Relaxed structures from a DFT study of interstitial O near the interface of amorphous HfO2 on amorphous In3GaZn2O8

They can include metastable forms and reference structures, such as a clean host or a free molecule. Learned potentials proposed many of the starting structures, and made any amorphous part.

A periodic cell (Ga10Hf40In30O161Zn20, charge -2), relaxed in r2SCAN:
261
Lattice="11 0 0 0 11 0 0 0 26.6804" pbc="T T T"
In 1.739 9.274 0.24
O 4.358 5.813 0.297
O 5.037 0.105 0.58
O 3.492 8.305 0.728
Ga 0.826 4.107 0.754
In 9.622 1.871 0.938
O 10.525 5.426 0.948
Zn 5.01 1.967 1.111
O 0.453 7.788 1.132
O 7.01 5.357 1.39
Zn 6.923 7.443 1.397
O 7.407 9.666 1.458
O 8.873 7.374 1.619
In 9.606 9.419 1.778
O 0.58 2.642 1.934
O 0.689 10.224 1.892
In 1.864 0.97 1.987
O 1.96 5.08 1.976
In 4.863 9.543 1.955
Zn 7.194 0.48 2.142
In 3.657 6.551 2.087
In 8.874 5.285 2.321
O 3.538 2.186 2.449
Zn 5.931 4.171 2.399
Ga 0.734 6.461 2.422
O 9.216 0.434 2.468
O 6.414 2.324 2.497
O 9.126 3.221 2.749
O 5.389 7.641 2.746
O 3.115 10.428 2.941
Zn 3.016 3.844 3.288
O 2.118 7.349 3.313
O 4.6 5.05 3.43
O 5.786 10.759 3.508
O 10.503 5.92 3.678
In 1.515 9.26 3.677
Zn 4.228 0.875 3.835
Zn 7.73 2.431 3.948
O 10.247 9.101 3.877
In 10.976 3.394 3.979
O 7.866 5.624 4.219
O 0.673 1.279 4.253
In 9.919 0.139 4.492
In 5.75 6.588 4.641
In 9.213 7.385 4.629
O 1.836 3.969 4.775
O 7.987 0.704 4.935
O 7.26 8.103 4.862
In 6.616 9.96 5.274
O 3.471 1.346 5.49
O 9.752 3.636 5.621
O 7.008 3.093 5.658
O 3.815 6.912 5.652
O 1.816 9.319 5.734
Ga 8.048 4.644 5.832
In 1.511 1.126 6.217
In 2.578 5.277 6.211
O 6.279 5.509 6.341
O 4.714 9.709 6.285
O 10.62 0.027 6.495
O 9.864 7.922 6.522
Ga 3.321 8.473 6.487
Zn 5.458 3.579 6.846
Ga 4.23 0.399 6.898
In 7.586 1.421 6.942
Zn 0.282 9.157 6.947
O 7.42 10.345 7.17
O 5.531 1.567 7.403
O 8.78 5.297 7.421
O 0.962 5.519 7.441
O 3.791 4.232 7.479
In 10.534 3.957 7.65
O 2.695 0.27 7.877
O 0.816 2.238 7.893
Ga 9.084 7.042 7.896
O 9.041 2.306 8.055
Zn 6.305 6.038 8.16
O 2.789 8.073 8.206
In 10.266 0.559 8.541
O 7.476 7.538 8.7
O 6.294 4.053 8.775
O 0.448 9.744 8.821
Zn 1.422 6.702 8.943
In 6.977 9.647 9.055
O 10.345 6.996 9.243
Zn 2.071 1.907 9.344
Zn 5.386 1.288 9.423
In 4.273 4.424 9.542
In 2.598 9.757 9.493
O 4.954 10.359 9.537
O 7.257 1.177 9.684
In 7.973 3.317 9.737
O 9 10.004 9.682
O 9.986 4.199 9.768
O 5.226 6.396 9.812
O 3.937 2.405 9.858
O 2.598 5.6 10.175
Ga 10.445 8.771 10.201
O 10.376 1.179 10.496
O 1.277 7.987 10.627
O 2.256 0.414 10.713
Ga 9.721 5.868 10.723
In 6.942 7.032 11.004
O 1.59 2.915 11.131
O 7.932 5.212 11.139
In 3.699 7.132 11.112
O 6.629 9.078 11.138
In 8.488 0.518 11.245
O 9.083 7.616 11.287
O 3.52 9.119 11.473
Ga 5.118 10.088 11.542
In 10.55 2.99 11.623
Zn 0.712 0.342 11.832
O 8.433 2.649 11.752
In 3.512 1.88 11.909
O 10.721 9.651 11.995
O 4.028 4.04 12.051
In 1.98 4.728 12.053
O 10.812 5.214 12.096
O 5.393 0.865 12.185
O 5.348 6.746 12.536
In 1.25 8.281 12.695
Zn 7.945 4.151 12.886
O 2.556 6.533 13.037
O 10.746 1.435 13.133
In 9.054 8.751 13.065
O 8.044 10.673 13.059
Ga 4.897 5.089 13.265
O 2.562 0.971 13.541
O 5.156 9.817 13.602
O 6.332 4.139 13.84
O 10.621 7.461 13.784
O 1.113 3.834 13.851
Zn 5.782 8.017 14.025
O 7.644 7.676 14.064
Hf 6.299 0.399 14.219
Hf 10.861 5.52 14.262
Zn 3.321 10.331 14.29
O 9.154 4.441 14.354
O 2.245 8.735 14.445
Zn 9.709 0.655 14.674
Hf 1.123 1.968 14.711
O 4.22 5.288 14.982
O 5.19 1.939 15.059
Hf 3.015 7.009 15.281
O 0.415 10.883 15.337
O 7.993 0.49 15.419
O 1.359 5.882 15.614
Zn 8.18 6.74 15.607
O 10.378 2.361 15.667
O 4.808 7.949 15.712
Hf 5.727 3.92 15.811
O 9.891 5.918 16.137
O 5.737 10.684 16.09
O 2.413 2.338 16.193
O 3.026 10.627 16.247
O 7.426 2.872 16.407
Hf 9.249 3.832 16.426
O 6.83 5.498 16.427
Hf 1.255 9.722 16.739
Hf 4.226 1.143 16.759
O 2.204 7.866 16.998
O 7.61 7.995 17.067
Hf 5.763 8.935 17.218
Hf 7.755 0.995 17.347
O 4.458 3.453 17.324
O 10.659 8.294 17.402
Hf 0.534 6.388 17.482
O 0.148 4.116 17.566
O 9.451 10.729 17.694
Hf 2.133 3.397 17.942
O 5.841 1.329 18.199
O 9.212 2.144 18.228
O 8.684 4.722 18.197
O 2.167 5.476 18.268
Hf 7.068 5.99 18.395
Hf 8.982 8.848 18.4
O 3.294 1.619 18.503
O 5.353 7.381 18.491
O 7.188 10.123 18.525
O 1.228 10.616 18.534
O 4.524 9.887 18.574
O 0.864 2.145 19.098
Hf 10.467 0.601 19.249
O 6.099 4.612 19.305
Hf 4.957 2.995 19.423
Hf 10.063 3.707 19.431
O 10.816 5.883 19.511
O 8.372 7.167 19.499
Hf 3.842 8.207 19.655
O 3.024 3.814 19.786
O 1.793 7.698 19.93
O 10.024 9.468 20.045
Hf 5.967 10.959 20.03
Hf 2.438 0.758 20.111
O 6.745 2.069 20.378
Hf 1.836 5.538 20.384
O 3.945 6.425 20.643
O 4.407 1.141 20.724
O 9.791 1.967 20.691
O 8.679 4.472 20.775
O 2.747 9.842 20.854
O 0.602 0.235 21.037
O 0.459 4.006 21.049
O 5.117 9.14 21.019
Hf 9.398 6.327 21.139
Hf 0.77 9.053 21.193
O 7.368 10.663 21.376
O 4.991 3.649 21.45
O 2.281 2.005 21.802
Hf 7.203 3.393 21.767
O 0.101 7.102 21.936
Hf 0.277 2.19 22.076
O 8.121 7.655 22.057
O 6.565 5.337 22.418
Hf 4.533 5.577 22.36
O 2.336 5.666 22.397
Hf 8.294 9.549 22.622
Hf 4.132 2.19 22.704
Hf 3.903 9.265 22.68
O 10.29 9.473 22.815
O 2.002 8.597 22.883
O 9.068 5.549 23.114
O 4.242 0.139 23.187
O 8.799 2.737 23.202
O 6.19 2.317 23.311
O 4.803 7.482 23.31
O 3.984 4.085 23.657
Hf 1.355 6.825 23.685
O 0.651 0.698 23.758
O 0.408 3.264 23.831
Hf 7.415 6.633 23.791
O 7.392 8.68 24.253
O 8.661 10.963 24.255
Hf 9.707 4.242 24.51
Hf 7.572 1.741 24.644
O 3.237 1.902 24.657
Hf 10.553 10.269 24.689
O 0.026 5.903 24.946
O 5.808 5.859 24.943
O 3.749 9.287 24.911
O 6.169 0.198 24.969
O 2.857 6.309 24.966
O 0.602 8.511 25.245
Hf 4.163 0.197 25.332
Hf 1.17 1.93 25.285
O 8.078 3.505 25.534
O 8.478 6.231 25.533
Hf 3.824 4.361 25.612
Hf 4.505 7.419 25.55
Hf 7.346 9.901 26.041
O 10.847 0.609 26.218
O 10.61 3.168 26.214
O 9.338 9.164 26.235
O 2.167 3.541 26.319
Zn 6.775 4.733 26.255
Hf 10.119 7.121 26.341
O 5.288 3.242 26.406
O 2.38 0.341 26.547
O 6.067 8.331 26.512
O 7.939 0.97 26.666

A periodic cell (Ga10Hf40In30O161Zn20, charge -2), relaxed in r2SCAN:
261
Lattice="11 0 0 0 11 0 0 0 26.6804" pbc="T T T"
In 1.67 9.268 0.233
O 4.405 5.763 0.348
O 5.03 0.036 0.539
Ga 0.779 4.103 0.735
O 3.414 8.274 0.722
In 9.559 1.878 0.921
O 10.483 5.424 0.964
Zn 5.038 1.892 1.1
O 0.387 7.801 1.149
O 6.991 5.335 1.419
Zn 6.886 7.419 1.471
O 7.384 9.691 1.509
O 8.832 7.376 1.625
In 9.562 9.434 1.776
O 0.535 2.637 1.915
In 4.813 9.509 1.945
O 0.64 10.234 1.878
In 1.823 0.972 1.983
O 1.926 5.071 1.955
In 3.623 6.531 2.094
Zn 7.179 0.448 2.293
In 8.85 5.277 2.345
O 3.523 2.168 2.41
Zn 5.889 4.146 2.398
Ga 0.7 6.452 2.414
O 9.2 0.453 2.465
O 6.385 2.299 2.52
O 9.097 3.214 2.746
O 5.338 7.628 2.779
O 3.073 10.42 2.917
Zn 2.997 3.82 3.267
O 2.081 7.339 3.308
O 4.571 5.027 3.443
O 5.727 10.724 3.526
O 10.48 5.923 3.684
In 1.478 9.252 3.664
Zn 4.187 0.864 3.819
O 10.218 9.109 3.871
Zn 7.718 2.462 3.966
In 10.963 3.383 3.965
O 0.665 1.27 4.236
O 7.848 5.621 4.231
In 9.902 0.145 4.492
In 9.199 7.388 4.637
In 5.73 6.576 4.653
O 1.824 3.957 4.757
O 7.246 8.098 4.842
O 7.959 0.699 4.914
In 6.594 9.945 5.282
O 3.461 1.341 5.481
O 9.745 3.634 5.605
O 3.799 6.908 5.644
O 7.011 3.095 5.678
O 1.808 9.321 5.718
Ga 8.041 4.651 5.845
In 1.508 1.112 6.205
In 2.579 5.261 6.196
O 4.704 9.697 6.289
O 6.274 5.514 6.352
O 10.618 0.023 6.483
O 9.864 7.927 6.521
Ga 3.306 8.469 6.48
Ga 4.223 0.392 6.89
In 7.59 1.409 6.949
Zn 5.454 3.574 6.859
Zn 0.289 9.151 6.949
O 7.435 10.332 7.153
O 5.53 1.556 7.376
O 8.793 5.296 7.421
O 0.967 5.525 7.42
O 3.788 4.236 7.483
In 10.555 3.958 7.623
O 2.693 0.258 7.87
O 0.832 2.238 7.877
Ga 9.105 7.04 7.902
O 9.066 2.308 8.03
Zn 6.293 6.05 8.167
O 2.785 8.074 8.2
In 10.29 0.558 8.528
O 7.491 7.534 8.693
O 6.291 4.061 8.768
O 0.471 9.744 8.815
Zn 1.443 6.702 8.939
In 6.998 9.639 9.039
O 10.386 7.006 9.233
Zn 2.091 1.899 9.326
Zn 5.399 1.275 9.398
In 2.619 9.749 9.505
O 4.979 10.347 9.52
O 7.274 1.185 9.617
In 4.269 4.43 9.555
In 7.992 3.342 9.692
O 10.014 4.213 9.734
O 9.024 10.011 9.659
O 3.955 2.395 9.823
O 5.235 6.407 9.822
O 2.602 5.624 10.175
Ga 10.484 8.785 10.212
O 10.419 1.17 10.481
O 2.278 0.421 10.701
Ga 9.751 5.881 10.706
O 1.303 8.017 10.664
In 6.965 7.042 10.995
O 1.633 2.931 11.135
O 7.963 5.221 11.108
In 3.718 7.144 11.142
O 6.677 9.093 11.128
In 8.499 0.535 11.187
O 9.101 7.629 11.255
O 3.568 9.137 11.483
Ga 5.164 10.087 11.538
In 10.584 2.999 11.553
O 8.472 2.647 11.679
Zn 0.744 0.349 11.838
In 3.56 1.875 11.877
O 4.068 4.057 11.965
O 10.739 9.677 12.004
In 2.011 4.748 12.069
O 10.831 5.2 12.075
O 5.432 0.851 12.171
O 5.419 6.762 12.545
Zn 7.997 4.133 12.831
In 1.264 8.287 12.755
O 2.631 6.554 13.023
In 9.034 8.791 13.019
O 8.054 10.713 12.999
O 10.808 1.501 13.128
Ga 4.989 5.068 13.174
O 2.614 0.971 13.511
O 5.216 9.813 13.643
O 6.351 3.99 13.707
O 10.558 7.469 13.711
O 1.198 3.915 13.898
O 7.66 7.733 14.08
Zn 5.789 7.996 14.128
Hf 6.38 0.36 14.218
Hf 10.806 5.549 14.233
O 9.152 4.383 14.326
Zn 3.367 10.324 14.28
O 2.271 8.74 14.495
Zn 9.818 0.723 14.662
Hf 1.22 2.018 14.666
O 4.327 5.221 14.889
O 5.228 1.851 15.054
Hf 3.099 6.886 15.325
O 0.517 10.953 15.328
O 8.141 0.377 15.395
O 1.23 6.153 15.476
Zn 8.243 6.813 15.603
O 10.523 2.454 15.704
Hf 5.803 3.837 15.695
O 4.826 7.957 15.799
O 9.868 5.881 16.144
O 2.528 2.24 16.174
O 5.914 10.707 16.165
O 7.507 2.784 16.276
O 6.915 5.415 16.317
O 3.191 10.585 16.267
Hf 9.248 3.834 16.4
Hf 1.383 9.722 16.661
Hf 4.368 1.105 16.851
O 2.296 7.92 16.957
O 2.852 5.43 17.192
O 7.627 7.9 17.157
Hf 7.844 0.919 17.294
O 4.622 3.325 17.265
O 10.707 8.283 17.336
Hf 5.641 9.062 17.42
Hf 0.736 6.479 17.472
O 0.355 4.35 17.645
Hf 2.229 3.437 17.768
O 9.509 10.688 17.84
O 9.289 2.191 18.128
O 6.044 1.418 18.241
O 8.635 4.668 18.208
Hf 7.126 6.03 18.263
Hf 9.055 8.769 18.446
O 5.378 7.348 18.468
O 7.22 10.047 18.487
O 1.347 10.677 18.455
O 3.388 1.756 18.604
O 4.63 10.259 18.7
O 0.893 2.28 18.943
Hf 3.849 6.127 18.853
Hf 10.618 0.79 19.117
O 5.682 4.89 19.097
O 1.916 6.814 19.205
Hf 5.018 2.958 19.417
Hf 10.085 3.791 19.447
O 3.003 4.249 19.519
O 8.241 7.144 19.53
O 10.692 5.83 19.634
Hf 2.642 0.46 20.024
Hf 6.234 0.08 20.083
O 10.269 8.723 20.101
O 6.804 2.253 20.379
O 9.888 2.015 20.643
O 4.545 1.137 20.752
O 8.662 4.557 20.799
Hf 1.565 5.587 20.793
O 0.611 0.162 20.899
O 3.753 6.388 20.85
O 8.063 10.782 20.904
O 2.785 9.678 20.958
O 0.478 3.931 21.117
Hf 9.365 6.472 21.128
O 4.885 3.696 21.399
Hf 0.631 9.157 21.489
O 2.324 1.908 21.614
O 5.848 9.742 21.717
Hf 7.246 3.485 21.859
O 0.292 6.968 21.918
Hf 0.357 2.084 22.032
O 8.044 7.753 22.097
O 6.541 5.346 22.452
Hf 4.499 5.547 22.482
Hf 7.846 9.68 22.508
Hf 3.97 9.253 22.606
Hf 4.103 2.166 22.678
O 2.295 5.539 22.683
O 10.108 9.444 22.804
O 1.985 8.569 23.011
O 9.074 5.647 23.124
O 4.043 0.138 23.197
O 6.143 2.264 23.239
O 8.698 2.808 23.212
O 4.782 7.457 23.309
O 0.577 0.624 23.707
O 4.051 4.021 23.74
O 0.339 3.192 23.789
Hf 7.383 6.702 23.811
Hf 1.363 6.845 23.864
O 8.512 0.024 24.136
O 7.21 8.701 24.342
Hf 9.676 4.252 24.489
O 3.127 1.892 24.616
Hf 7.474 1.769 24.671
Hf 10.354 10.26 24.664
O 6.067 0.24 24.946
O 5.784 5.875 24.949
O 3.776 9.256 24.887
O 10.98 5.884 25.019
O 2.84 6.311 25.117
Hf 4.063 0.185 25.299
Hf 1.098 1.9 25.253
O 0.474 8.514 25.266
O 8.047 3.542 25.536
O 8.409 6.266 25.55
Hf 4.509 7.426 25.57
Hf 3.804 4.326 25.681
Hf 7.195 9.931 26.098
O 10.75 0.601 26.166
O 10.564 3.17 26.192
O 9.208 9.193 26.224
O 2.118 3.501 26.313
Zn 6.753 4.769 26.27
O 5.284 3.18 26.39
Hf 10.033 7.135 26.375
O 2.315 0.324 26.535
O 7.88 0.979 26.634
O 5.976 8.337 26.662

A periodic cell (Ga10Hf40In30O161Zn20), relaxed in HSE06:
261
Lattice="11 0 0 0 11 0 0 0 26.6804" pbc="T T T"
O 4.376 5.816 0.332
In 1.732 9.26 0.279
O 5.063 0.05 0.542
O 3.495 8.309 0.723
Ga 0.824 4.094 0.762
O 10.513 5.415 0.937
In 9.633 1.846 0.952
Zn 5.069 1.901 1.129
O 0.425 7.795 1.123
O 7.046 5.324 1.414
Zn 6.909 7.409 1.419
O 7.435 9.698 1.468
O 8.863 7.376 1.57
In 9.611 9.42 1.793
In 1.895 0.958 1.949
O 0.604 2.609 1.922
O 0.694 10.227 1.9
O 1.953 5.087 1.96
In 4.855 9.537 1.965
In 3.665 6.551 2.108
Zn 7.217 0.427 2.321
O 3.56 2.163 2.445
Zn 5.947 4.149 2.422
In 8.9 5.284 2.355
Ga 0.738 6.47 2.41
O 9.238 0.433 2.479
O 6.454 2.3 2.516
O 9.174 3.222 2.763
O 5.388 7.644 2.755
O 3.108 10.419 2.923
Zn 3.028 3.839 3.264
O 2.121 7.376 3.27
O 4.613 5.051 3.426
O 5.76 10.718 3.553
O 10.493 5.989 3.661
In 1.517 9.266 3.689
Zn 4.2 0.854 3.855
O 10.242 9.109 3.88
Zn 7.777 2.456 3.971
In 0.005 3.346 3.999
O 7.888 5.629 4.235
O 0.658 1.273 4.301
In 9.926 0.126 4.519
O 1.846 4 4.743
In 5.755 6.582 4.656
In 9.218 7.397 4.66
O 7.991 0.68 4.93
O 7.262 8.099 4.86
In 6.612 9.935 5.318
O 3.45 1.309 5.514
O 9.785 3.655 5.623
O 7.051 3.093 5.678
O 3.811 6.897 5.657
O 1.824 9.302 5.735
Ga 8.076 4.652 5.845
In 2.588 5.254 6.216
In 1.51 1.081 6.251
O 6.304 5.512 6.342
O 4.718 9.694 6.31
O 10.625 0.002 6.516
O 9.88 7.899 6.543
Ga 3.327 8.458 6.496
Ga 4.238 0.386 6.914
In 7.603 1.415 6.938
Zn 5.492 3.581 6.862
Zn 0.295 9.141 6.966
O 7.423 10.35 7.192
O 5.549 1.556 7.388
O 8.804 5.281 7.44
O 3.823 4.248 7.481
O 0.997 5.479 7.468
In 10.556 3.936 7.65
O 2.715 0.249 7.906
O 0.828 2.215 7.903
Ga 9.126 7.014 7.925
O 9.06 2.282 8.054
Zn 6.34 6.032 8.165
O 2.791 8.078 8.218
In 10.273 0.544 8.552
O 7.516 7.526 8.72
O 6.32 4.058 8.793
O 0.452 9.735 8.847
Zn 1.455 6.686 8.96
In 7.014 9.624 9.069
Zn 2.113 1.887 9.339
O 10.384 6.986 9.273
Zn 5.417 1.29 9.403
In 4.294 4.43 9.53
In 2.596 9.739 9.513
O 5.017 10.36 9.554
O 7.282 1.228 9.718
In 8 3.322 9.736
O 9.013 10.008 9.714
O 10.007 4.197 9.769
O 5.251 6.387 9.825
O 3.971 2.417 9.864
O 2.644 5.612 10.217
Ga 10.472 8.766 10.229
O 10.399 1.159 10.501
O 2.297 0.403 10.721
O 1.31 8.001 10.669
Ga 9.763 5.862 10.75
In 6.976 7.016 10.984
In 3.751 7.133 11.131
O 6.646 9.041 11.15
In 8.502 0.539 11.244
O 1.626 2.913 11.152
O 7.977 5.222 11.156
O 9.126 7.614 11.304
O 3.569 9.107 11.493
Ga 5.157 10.085 11.524
In 10.588 2.986 11.558
Zn 0.733 0.334 11.815
O 8.495 2.663 11.755
In 3.554 1.872 11.892
O 10.761 9.643 12.039
O 4.041 4.022 12.081
In 2.021 4.727 12.065
O 10.853 5.188 12.123
O 5.418 0.843 12.208
O 5.389 6.716 12.546
In 1.28 8.274 12.732
Zn 8.005 4.152 12.895
O 8.064 10.671 13.037
O 10.797 1.462 13.132
O 2.581 6.541 13.097
In 9.087 8.752 13.058
Ga 4.946 5.059 13.261
O 2.616 0.961 13.524
O 5.198 9.817 13.652
O 6.368 4.082 13.822
O 10.662 7.441 13.805
O 1.211 3.87 13.89
Zn 5.832 8.009 14.004
O 7.699 7.733 14.112
Hf 6.351 0.385 14.201
Hf 10.928 5.518 14.292
Zn 3.361 10.325 14.293
O 9.183 4.503 14.395
O 2.237 8.74 14.528
Hf 1.179 1.975 14.628
Zn 9.777 0.697 14.692
O 4.282 5.275 14.987
O 5.231 1.901 15.101
Hf 3.073 6.981 15.281
O 8.057 0.503 15.392
O 0.476 10.911 15.355
Zn 8.246 6.726 15.593
O 10.481 2.422 15.676
O 1.43 5.861 15.702
O 4.844 7.941 15.704
Hf 5.785 3.899 15.789
O 2.483 2.24 16.163
O 9.971 5.942 16.182
O 5.859 10.717 16.164
O 3.125 10.621 16.271
O 7.473 2.848 16.414
Hf 9.273 3.833 16.431
O 6.902 5.468 16.407
Hf 1.348 9.73 16.69
Hf 4.325 1.143 16.817
O 2.278 7.818 17.078
O 7.621 7.943 17.097
Hf 5.786 8.918 17.211
Hf 7.783 0.957 17.32
O 4.561 3.381 17.316
O 10.701 8.302 17.374
Hf 0.566 6.448 17.502
O 0.216 4.17 17.59
O 9.455 10.726 17.69
Hf 2.072 3.288 17.785
O 9.269 2.142 18.205
O 8.709 4.718 18.194
O 2.504 5.393 18.225
O 5.922 1.294 18.29
Hf 7.112 6.014 18.363
Hf 9.005 8.849 18.39
O 5.331 7.408 18.504
O 7.209 10.06 18.537
O 1.272 10.674 18.482
O 3.347 1.796 18.613
O 4.515 9.915 18.556
O 0.9 2.176 19.089
Hf 10.496 0.615 19.217
O 6.021 4.744 19.282
Hf 5.155 2.996 19.428
Hf 10.12 3.727 19.425
O 2.668 4.509 19.38
O 10.834 5.899 19.473
O 8.399 7.185 19.508
Hf 3.757 8.213 19.575
O 1.652 7.775 19.837
O 10.038 9.505 20.019
Hf 5.928 10.808 20.036
Hf 2.483 0.729 20.106
O 6.792 2.343 20.446
O 4.484 1.089 20.728
O 9.832 1.992 20.676
O 8.713 4.528 20.706
Hf 1.599 5.835 20.697
O 3.714 6.573 20.752
O 2.746 9.808 20.824
O 0.628 0.242 21.007
O 5.099 9.095 20.963
O 0.424 4.064 21.111
Hf 9.356 6.351 21.155
Hf 0.741 9.123 21.209
O 4.471 3.704 21.259
O 7.343 10.663 21.389
O 2.295 2.012 21.719
Hf 7.449 3.453 21.897
O 0.152 7.024 21.889
Hf 0.299 2.203 22.084
O 8.085 7.629 22.083
Hf 4.456 5.512 22.329
O 6.477 5.232 22.397
O 2.274 5.657 22.577
Hf 4.15 2.182 22.685
Hf 3.914 9.2 22.667
Hf 8.254 9.54 22.65
O 10.265 9.423 22.81
O 1.988 8.598 22.859
O 8.949 5.447 23.078
O 4.223 0.092 23.153
O 6.205 2.367 23.24
O 8.887 2.668 23.216
O 4.83 7.427 23.311
O 0.613 0.71 23.729
O 4.037 4.066 23.695
O 0.423 3.273 23.84
Hf 7.326 6.61 23.8
Hf 1.363 6.903 23.855
O 8.65 10.944 24.229
O 7.345 8.667 24.26
Hf 9.723 4.251 24.54
Hf 7.561 1.721 24.638
O 3.212 1.855 24.599
Hf 10.537 10.278 24.696
O 6.158 0.22 24.943
O 10.965 5.932 24.942
O 3.773 9.248 24.872
O 5.788 5.832 24.985
O 2.834 6.346 25.063
Hf 4.147 0.164 25.3
Hf 1.173 1.931 25.27
O 0.61 8.534 25.255
O 8.043 3.522 25.452
O 8.447 6.242 25.491
Hf 4.528 7.423 25.592
Hf 3.846 4.37 25.652
Hf 7.326 9.928 26.075
O 10.863 0.6 26.201
O 10.59 3.154 26.218
O 9.321 9.178 26.222
O 2.16 3.538 26.299
Zn 6.778 4.704 26.29
O 5.267 3.227 26.446
Hf 10.045 7.133 26.379
O 2.391 0.311 26.53
O 6.078 8.332 26.546
O 7.976 0.987 26.603
